Relaxed structures from a DFT study of the Σ39 (752)[-111] symmetric tilt grain boundary in diamond-cubic Si

They can include metastable forms and reference structures, such as a clean host or a free molecule. Learned potentials proposed many of the starting structures, and made any amorphous part.

The cleaved cell (Si196), relaxed in r2SCAN:
196
Lattice="9.4297 0 0 0 13.8801 0 0 0 43.3284" pbc="T T F"
Si 2.617 7.957 6.605
Si 8.131 9.807 6.669
Si 4.996 1.82 6.988
Si 0.354 8.337 7.309
Si 8.847 13.68 7.263
Si 6.585 0.284 7.649
Si 5.749 5.668 7.695
Si 0.132 11.439 7.703
Si 3.496 6.187 7.818
Si 2.541 11.424 7.863
Si 6.436 3.413 8.092
Si 8.834 3.417 8.13
Si 3.702 9.377 8.21
Si 6.192 9.406 8.319
Si 0.567 1.412 8.523
Si 3.051 1.373 8.602
Si 9.008 7.145 9.093
Si 6.684 7.259 9.126
Si 3.453 13.047 9.326
Si 5.81 12.954 9.442
Si 0.308 5.006 9.607
Si 2.668 5.001 9.636
Si 9.064 10.98 9.959
Si 6.719 10.897 10.066
Si 3.559 2.922 10.299
Si 5.9 2.966 10.35
Si 2.869 8.852 10.439
Si 0.478 8.846 10.506
Si 9.121 0.837 10.718
Si 6.723 0.804 10.854
Si 3.515 6.682 11.15
Si 5.869 6.691 11.26
Si 0.415 12.591 11.448
Si 2.756 12.558 11.51
Si 9.022 4.549 11.786
Si 6.676 4.568 11.877
Si 3.551 10.415 12.081
Si 5.902 10.412 12.223
Si 0.393 2.419 12.325
Si 2.748 2.407 12.441
Si 9.079 8.309 12.674
Si 6.704 8.282 12.819
Si 3.583 0.281 13.029
Si 5.945 0.279 13.059
Si 2.749 6.129 13.325
Si 0.401 6.165 13.284
Si 9.052 12.036 13.577
Si 6.713 12.031 13.761
Si 3.528 3.996 14.009
Si 5.887 4.025 14.038
Si 0.397 9.911 14.229
Si 2.767 9.889 14.235
Si 9.039 1.897 14.455
Si 6.691 1.889 14.613
Si 3.554 7.757 14.819
Si 5.903 7.747 14.999
Si 0.434 13.672 15.019
Si 2.792 13.609 15.181
Si 9.047 5.627 15.424
Si 6.696 5.603 15.61
Si 3.621 11.476 15.769
Si 0.373 3.478 15.999
Si 5.95 11.507 15.979
Si 2.73 3.419 16.178
Si 8.97 9.336 16.357
Si 6.643 9.33 16.62
Si 3.562 1.273 16.789
Si 5.92 1.35 16.792
Si 0.409 7.239 16.928
Si 2.79 7.204 16.952
Si 9.086 13.145 17.113
Si 6.746 13.155 17.533
Si 3.565 5.091 17.617
Si 0.436 11.013 17.679
Si 5.888 5.037 17.786
Si 2.763 10.813 17.824
Si 8.975 2.934 18.112
Si 6.625 2.902 18.442
Si 0.401 0.855 18.65
Si 3.54 8.734 18.583
Si 2.691 0.663 18.911
Si 5.892 8.786 18.867
Si 8.873 6.666 18.966
Si 0.401 4.612 19.443
Si 6.591 6.582 19.414
Si 2.665 12.249 19.638
Si 2.667 5.31 19.746
Si 0.398 11.549 19.93
Si 6.591 13.523 19.978
Si 8.873 13.604 20.413
Si 5.893 1.847 20.519
Si 2.69 7.603 20.468
Si 0.4 7.793 20.733
Si 3.54 1.796 20.792
Si 6.623 9.845 20.942
Si 8.974 9.874 21.265
Si 2.762 3.871 21.56
Si 5.887 11.979 21.61
Si 0.435 4.076 21.694
Si 3.564 12.033 21.767
Si 6.744 6.217 21.86
Si 9.081 6.204 22.273
Si 0.41 0.299 22.446
Si 2.789 0.269 22.421
Si 3.561 8.212 22.593
Si 5.919 8.296 22.592
Si 6.643 2.392 22.769
Si 8.972 2.395 23.008
Si 2.732 10.357 23.203
Si 5.952 4.565 23.419
Si 0.373 10.421 23.375
Si 3.62 4.532 23.619
Si 6.698 12.547 23.792
Si 9.049 12.57 23.952
Si 2.777 6.662 24.194
Si 5.897 0.813 24.395
Si 0.424 6.731 24.369
Si 3.549 0.818 24.551
Si 6.689 8.837 24.769
Si 9.041 8.846 24.925
Si 0.402 2.969 25.13
Si 2.774 2.949 25.161
Si 3.536 10.934 25.37
Si 5.895 10.971 25.374
Si 6.71 5.089 25.646
Si 9.057 5.08 25.81
Si 2.754 13.068 26.04
Si 0.4 13.11 26.087
Si 3.562 7.205 26.345
Si 5.915 7.221 26.301
Si 6.702 1.354 26.575
Si 9.063 1.377 26.672
Si 2.772 9.343 26.943
Si 0.414 9.379 27.046
Si 5.911 3.481 27.216
Si 3.552 3.468 27.331
Si 6.676 11.502 27.554
Si 9.034 11.508 27.603
Si 0.412 5.618 27.946
Si 2.773 5.613 27.908
Si 5.899 13.65 28.148
Si 3.548 13.62 28.187
Si 6.704 7.769 28.463
Si 9.055 7.749 28.55
Si 0.418 1.918 28.824
Si 2.779 1.859 28.899
Si 3.553 9.872 29.098
Si 5.91 9.901 29.122
Si 6.685 4.001 29.407
Si 9.047 4.037 29.483
Si 0.405 12.045 29.726
Si 2.761 12.001 29.695
Si 5.933 6.151 29.982
Si 3.578 6.152 30.057
Si 6.676 0.304 30.319
Si 9.031 0.299 30.298
Si 0.404 8.289 30.702
Si 2.76 8.283 30.657
Si 5.905 2.423 31.014
Si 3.543 2.352 31.121
Si 9.063 10.438 31.247
Si 6.709 10.467 31.29
Si 2.781 4.542 31.589
Si 0.439 4.634 31.617
Si 3.517 12.517 31.847
Si 5.877 12.608 31.883
Si 6.707 6.688 32.128
Si 9.073 6.752 32.342
Si 0.375 0.81 32.426
Si 2.704 0.687 32.648
Si 3.582 8.832 32.799
Si 5.92 8.806 32.767
Si 9.12 2.975 33.082
Si 6.761 3.009 33.161
Si 2.757 10.933 33.434
Si 0.381 10.976 33.387
Si 3.574 5.107 33.741
Si 5.929 5.145 33.735
Si 9.041 13.106 33.958
Si 6.697 13.161 34.039
Si 2.841 7.248 34.326
Si 0.542 7.468 34.546
Si 6.346 1.494 34.942
Si 6.714 8.614 34.965
Si 8.94 9.523 34.985
Si 2.869 0.332 35.082
Si 2.823 3.374 35.12
Si 0.421 3.604 35.295
Si 8.766 5.712 35.345
Si 5.981 11.365 35.403
Si 3.695 11.925 35.35
Si 6.591 6.282 35.694
Si 8.649 1.69 35.791
Si 0.637 13.801 35.94
Si 4.245 1.899 36.18
Si 7.382 10.05 36.723
